Relaxed structures: Ti2Ru7

A uniaxial stress strained Ti2Ru7 along [001]. Positive strain is tensile. The atoms and the rest of the lattice relaxed, so that the only stress is the imposed one.

Ti2Ru7 (Fmmm), unstable to distortion according to a learned potential, relaxed in HSE06:
{"group": "Fmmm", "cell": {"a": 4.538, "b": 9.13, "c": 12.454}, "sites": [["Ru", "4a", 0, 0, 0], ["Ru", "8e", 0.25, 0.25, 0], ["Ru", "16m", 0, 0.1507, 0.1829], ["Ti", "8i", 0, 0, 0.3675]]}

Ti2Ru7 (Fmmm), unstable to distortion according to a learned potential, relaxed in HSE12s:
{"group": "Fmmm", "cell": {"a": 4.492, "b": 9.177, "c": 12.425}, "sites": [["Ru", "4a", 0, 0, 0], ["Ru", "8e", 0.25, 0.25, 0], ["Ru", "16m", 0, 0.1505, 0.1833], ["Ti", "8i", 0, 0, 0.3656]]}

Ti2Ru7 (Fmmm), +0.5% uniaxial strain along [001], relaxed in r2SCAN:
{"group": "Fmmm", "cell": {"a": 4.644, "b": 9.016, "c": 12.529}, "sites": [["Ru", "4a", 0, 0, 0], ["Ru", "8e", 0.25, 0.25, 0], ["Ru", "16m", 0, 0.1502, 0.1823], ["Ti", "8i", 0, 0, 0.3722]]}

Ti2Ru7 (Fmmm), +0.5% uniaxial strain along [001], relaxed in PBEsol:
{"group": "Fmmm", "cell": {"a": 4.642, "b": 8.94, "c": 12.45}, "sites": [["Ru", "4a", 0, 0, 0], ["Ru", "8e", 0.25, 0.25, 0], ["Ru", "16m", 0, 0.1499, 0.1821], ["Ti", "8i", 0, 0, 0.3739]]}

Ti2Ru7 (Fmmm), +0.5% uniaxial strain along [001], relaxed in HSE06:
{"group": "Fmmm", "cell": {"a": 4.536, "b": 9.103, "c": 12.518}, "sites": [["Ru", "4a", 0, 0, 0], ["Ru", "8e", 0.25, 0.25, 0], ["Ru", "16m", 0, 0.1512, 0.1826], ["Ti", "8i", 0, 0, 0.3675]]}

Ti2Ru7 (Fmmm), +0.5% uniaxial strain along [001], relaxed in HSE12s:
{"group": "Fmmm", "cell": {"a": 4.491, "b": 9.147, "c": 12.486}, "sites": [["Ru", "4a", 0, 0, 0], ["Ru", "8e", 0.25, 0.25, 0], ["Ru", "16m", 0, 0.151, 0.183], ["Ti", "8i", 0, 0, 0.3656]]}

Ti2Ru7 (Fmmm), +1% uniaxial strain along [001], relaxed in r2SCAN:
{"group": "Fmmm", "cell": {"a": 4.64, "b": 8.994, "c": 12.591}, "sites": [["Ru", "4a", 0, 0, 0], ["Ru", "8e", 0.25, 0.25, 0], ["Ru", "16m", 0, 0.1506, 0.182], ["Ti", "8i", 0, 0, 0.3723]]}

Ti2Ru7 (Fmmm), +1% uniaxial strain along [001], relaxed in PBEsol:
{"group": "Fmmm", "cell": {"a": 4.638, "b": 8.918, "c": 12.512}, "sites": [["Ru", "4a", 0, 0, 0], ["Ru", "8e", 0.25, 0.25, 0], ["Ru", "16m", 0, 0.1502, 0.1818], ["Ti", "8i", 0, 0, 0.374]]}

Ti2Ru7 (Fmmm), +1% uniaxial strain along [001], relaxed in HSE06:
{"group": "Fmmm", "cell": {"a": 4.533, "b": 9.078, "c": 12.58}, "sites": [["Ru", "4a", 0, 0, 0], ["Ru", "8e", 0.25, 0.25, 0], ["Ru", "16m", 0, 0.1517, 0.1823], ["Ti", "8i", 0, 0, 0.3676]]}

Ti2Ru7 (Fmmm), +1% uniaxial strain along [001], relaxed in HSE12s:
{"group": "Fmmm", "cell": {"a": 4.49, "b": 9.117, "c": 12.548}, "sites": [["Ru", "4a", 0, 0, 0], ["Ru", "8e", 0.25, 0.25, 0], ["Ru", "16m", 0, 0.1515, 0.1827], ["Ti", "8i", 0, 0, 0.3657]]}

Ti2Ru7 (Fmmm), +1.5% uniaxial strain along [001], relaxed in r2SCAN:
{"group": "Fmmm", "cell": {"a": 4.636, "b": 8.972, "c": 12.654}, "sites": [["Ru", "4a", 0, 0, 0], ["Ru", "8e", 0.25, 0.25, 0], ["Ru", "16m", 0, 0.151, 0.1818], ["Ti", "8i", 0, 0, 0.3724]]}

Ti2Ru7 (Fmmm), +1.5% uniaxial strain along [001], relaxed in PBEsol:
{"group": "Fmmm", "cell": {"a": 4.634, "b": 8.896, "c": 12.574}, "sites": [["Ru", "4a", 0, 0, 0], ["Ru", "8e", 0.25, 0.25, 0], ["Ru", "16m", 0, 0.1507, 0.1816], ["Ti", "8i", 0, 0, 0.374]]}

Ti2Ru7 (Fmmm), +1.5% uniaxial strain along [001], relaxed in HSE06:
{"group": "Fmmm", "cell": {"a": 4.53, "b": 9.054, "c": 12.643}, "sites": [["Ru", "4a", 0, 0, 0], ["Ru", "8e", 0.25, 0.25, 0], ["Ru", "16m", 0, 0.1521, 0.1821], ["Ti", "8i", 0, 0, 0.3677]]}

Ti2Ru7 (Fmmm), +1.5% uniaxial strain along [001], relaxed in HSE12s:
{"group": "Fmmm", "cell": {"a": 4.488, "b": 9.089, "c": 12.61}, "sites": [["Ru", "4a", 0, 0, 0], ["Ru", "8e", 0.25, 0.25, 0], ["Ru", "16m", 0, 0.152, 0.1824], ["Ti", "8i", 0, 0, 0.3658]]}

Ti2Ru7 (Fmmm), +1.5% uniaxial strain along [001], other dimensions held, relaxed in r2SCAN:
{"group": "Fmmm", "cell": {"a": 4.65, "b": 9.038, "c": 12.654}, "sites": [["Ru", "4a", 0, 0, 0], ["Ru", "8e", 0.25, 0.25, 0], ["Ru", "16m", 0, 0.1508, 0.1819], ["Ti", "8i", 0, 0, 0.3718]]}

Ti2Ru7 (Fmmm), +1.5% uniaxial strain along [001], other dimensions held, relaxed in PBEsol:
{"group": "Fmmm", "cell": {"a": 4.647, "b": 8.961, "c": 12.574}, "sites": [["Ru", "4a", 0, 0, 0], ["Ru", "8e", 0.25, 0.25, 0], ["Ru", "16m", 0, 0.1504, 0.1817], ["Ti", "8i", 0, 0, 0.3736]]}

Ti2Ru7 (Fmmm), +1.5% uniaxial strain along [001], other dimensions held, relaxed in HSE06:
{"group": "Fmmm", "cell": {"a": 4.538, "b": 9.13, "c": 12.643}, "sites": [["Ru", "4a", 0, 0, 0], ["Ru", "8e", 0.25, 0.25, 0], ["Ru", "16m", 0, 0.1518, 0.1823], ["Ti", "8i", 0, 0, 0.3668]]}

Ti2Ru7 (Fmmm), +1.5% uniaxial strain along [001], other dimensions held, relaxed in HSE12s:
{"group": "Fmmm", "cell": {"a": 4.492, "b": 9.177, "c": 12.61}, "sites": [["Ru", "4a", 0, 0, 0], ["Ru", "8e", 0.25, 0.25, 0], ["Ru", "16m", 0, 0.1516, 0.1827], ["Ti", "8i", 0, 0, 0.3649]]}
